Relaxed structures: Fm-3m Ir(100) on Pnma SrHfO3(010)

5 cells of Ir(100) on 1 of SrHfO3(010), with [031] along [001]; the film is strained by −4.6% and −4.9% in the plane and +3.5% along its normal. The learned potential PET-MAD placed the film on the substrate, for up to three pairs of terminations. DFT then relaxed up to 6 Å on each side of the interface, with the rest of the substrate held and the rest of the film rigid, and the same atoms of each slab alone.

The interface (Hf10Ir35O30Sr10), relaxed in r2SCAN+rVV10:
85
Lattice="5.7614 0 0 0 5.779 0 0 0 46.08" pbc="T T F"
O 3.241 2.734 6.7
O 5.402 5.622 6.699
Sr 2.999 0.218 6.839
Sr 5.648 3.11 6.843
O 1.177 1.712 8.461
O 1.706 4.602 8.462
Hf 0.015 0.022 8.695
Hf 2.866 2.91 8.695
O 4.068 1.192 8.983
O 4.577 4.08 8.983
O 0.386 0.096 10.778
Sr 5.743 2.741 10.795
O 2.497 2.986 10.778
Sr 2.902 5.629 10.794
O 4.139 1.263 12.518
O 4.503 4.152 12.518
Hf 0 0 12.809
Hf 2.881 2.889 12.809
O 1.258 1.627 13.101
O 1.622 4.516 13.101
Sr 2.851 0.141 14.846
O 3.273 2.81 14.846
Sr 0.03 3.031 14.846
O 5.369 5.7 14.846
O 1.258 1.627 16.591
O 1.622 4.516 16.591
Hf 0 0 16.883
Hf 2.881 2.889 16.883
O 4.139 1.263 17.174
O 4.503 4.152 17.174
O 0.393 0.079 18.919
Sr 5.731 2.748 18.919
O 2.488 2.969 18.919
Sr 2.91 5.638 18.919
O 4.147 1.269 20.642
O 4.497 4.16 20.651
Hf 2.883 2.889 20.946
Hf 5.761 0.005 20.956
O 1.269 1.621 21.238
O 1.615 4.508 21.238
Sr 2.851 0.144 22.973
O 3.339 2.791 22.989
Sr 0.026 3.054 22.961
O 5.326 5.697 23.002
O 1.28 1.567 24.504
O 1.57 4.441 24.493
Hf 0.053 0.017 25
Hf 2.791 2.895 24.951
O 3.988 1.073 25.277
O 4.598 4.028 25.266
Ir 3.73 0.79 27.337
Ir 4.88 4.168 27.333
Ir 1.436 5.362 27.55
Ir 0.308 1.889 27.563
Ir 2.568 3.065 27.639
Ir 5.459 0.158 29.435
Ir 2.02 1.305 29.467
Ir 4.326 2.471 29.47
Ir 0.841 3.643 29.479
Ir 3.193 4.803 29.457
Ir 3.746 0.744 31.453
Ir 0.29 1.894 31.465
Ir 2.592 3.054 31.457
Ir 4.893 4.21 31.459
Ir 1.438 5.364 31.453
Ir 5.472 0.165 33.46
Ir 2.015 1.32 33.46
Ir 4.32 2.476 33.46
Ir 0.863 3.632 33.46
Ir 3.168 4.788 33.46
Ir 3.745 0.742 35.449
Ir 0.288 1.897 35.449
Ir 2.592 3.053 35.449
Ir 4.897 4.209 35.449
Ir 1.44 5.365 35.449
Ir 5.476 0.163 37.43
Ir 2.019 1.319 37.43
Ir 4.323 2.475 37.43
Ir 0.866 3.631 37.43
Ir 3.171 4.786 37.43
Ir 3.75 0.741 39.362
Ir 0.293 1.896 39.362
Ir 2.598 3.052 39.362
Ir 4.903 4.208 39.362
Ir 1.446 5.364 39.362

The strained slab of Fm-3m Ir(100) alone (Ir35), relaxed in r2SCAN+rVV10:
35
Lattice="5.7614 0 0 0 5.779 0 0 0 25.6" pbc="T T F"
Ir 3.786 0.78 6.86
Ir 0.329 1.935 6.86
Ir 2.634 3.091 6.86
Ir 4.938 4.247 6.86
Ir 1.481 5.403 6.86
Ir 5.514 0.202 8.802
Ir 2.057 1.358 8.802
Ir 4.362 2.513 8.802
Ir 0.905 3.669 8.802
Ir 3.21 4.825 8.802
Ir 3.786 0.78 10.791
Ir 0.329 1.935 10.791
Ir 2.634 3.091 10.791
Ir 4.938 4.247 10.791
Ir 1.481 5.403 10.791
Ir 5.514 0.202 12.797
Ir 2.057 1.358 12.797
Ir 4.362 2.514 12.797
Ir 0.905 3.669 12.797
Ir 3.209 4.825 12.797
Ir 3.786 0.779 14.786
Ir 0.329 1.935 14.786
Ir 2.634 3.091 14.786
Ir 4.939 4.246 14.786
Ir 1.482 5.402 14.786
Ir 5.517 0.201 16.767
Ir 2.06 1.356 16.767
Ir 4.365 2.512 16.767
Ir 0.908 3.668 16.767
Ir 3.213 4.824 16.767
Ir 3.792 0.778 18.699
Ir 0.335 1.934 18.699
Ir 2.64 3.09 18.699
Ir 4.944 4.245 18.699
Ir 1.487 5.401 18.699

The interface (Hf10Ir35O30Sr10), relaxed in r2SCAN+rVV10:
85
Lattice="5.7614 0 0 0 5.779 0 0 0 48" pbc="T T F"
O 4.234 1.351 7.384
O 4.414 4.239 7.377
Hf 5.706 0.008 7.633
Hf 2.937 2.899 7.633
O 1.383 1.493 7.814
O 1.503 4.384 7.815
Sr 2.836 0.076 9.447
Sr 0.044 2.965 9.443
O 3.25 2.837 9.572
O 5.396 5.722 9.572
O 1.238 1.646 11.313
O 1.643 4.537 11.316
Hf 2.87 2.878 11.618
Hf 0.008 5.767 11.619
O 4.139 1.263 11.896
O 4.503 4.152 11.896
O 0.393 0.079 13.642
Sr 5.731 2.748 13.642
O 2.488 2.969 13.642
Sr 2.91 5.638 13.642
O 4.139 1.263 15.387
O 4.503 4.152 15.387
Hf 0 0 15.678
Hf 2.881 2.889 15.678
O 1.258 1.627 15.97
O 1.622 4.516 15.97
Sr 2.851 0.141 17.715
O 3.273 2.81 17.715
Sr 0.03 3.031 17.715
O 5.369 5.7 17.715
O 1.258 1.627 19.46
O 1.622 4.516 19.46
Hf 0 0 19.751
Hf 2.881 2.889 19.751
O 4.139 1.263 20.043
O 4.503 4.152 20.043
O 0.4 0.067 21.797
Sr 5.736 2.75 21.787
O 2.488 2.99 21.778
Sr 2.914 5.624 21.779
O 4.124 1.227 23.509
O 4.536 4.142 23.57
Hf 0.005 0.009 23.788
Hf 2.877 2.904 23.877
O 1.215 1.65 24.089
O 1.63 4.552 24.138
Sr 2.846 0.237 25.814
O 3.309 2.701 25.792
Sr 5.707 3.006 25.79
O 5.407 5.761 25.933
Ir 5.513 0.019 27.854
Ir 1.784 1.241 28.81
Ir 4.237 2.259 28.777
Ir 0.718 3.656 28.826
Ir 3.181 4.778 28.823
Ir 3.622 0.688 30.749
Ir 0.153 1.836 30.744
Ir 2.471 3.002 30.677
Ir 1.298 5.311 30.747
Ir 4.771 4.161 30.766
Ir 5.348 0.106 32.716
Ir 1.89 1.271 32.725
Ir 4.191 2.422 32.731
Ir 0.746 3.575 32.727
Ir 3.041 4.731 32.733
Ir 3.619 0.686 34.721
Ir 0.162 1.842 34.721
Ir 2.467 2.998 34.721
Ir 4.772 4.154 34.721
Ir 1.315 5.31 34.721
Ir 5.348 0.108 36.71
Ir 1.892 1.264 36.71
Ir 4.196 2.419 36.71
Ir 0.739 3.575 36.71
Ir 3.044 4.731 36.71
Ir 3.623 0.685 38.691
Ir 0.166 1.841 38.691
Ir 2.47 2.997 38.691
Ir 4.775 4.152 38.691
Ir 1.318 5.308 38.691
Ir 5.354 0.107 40.622
Ir 1.897 1.262 40.622
Ir 4.202 2.418 40.622
Ir 0.745 3.574 40.622
Ir 3.05 4.73 40.622
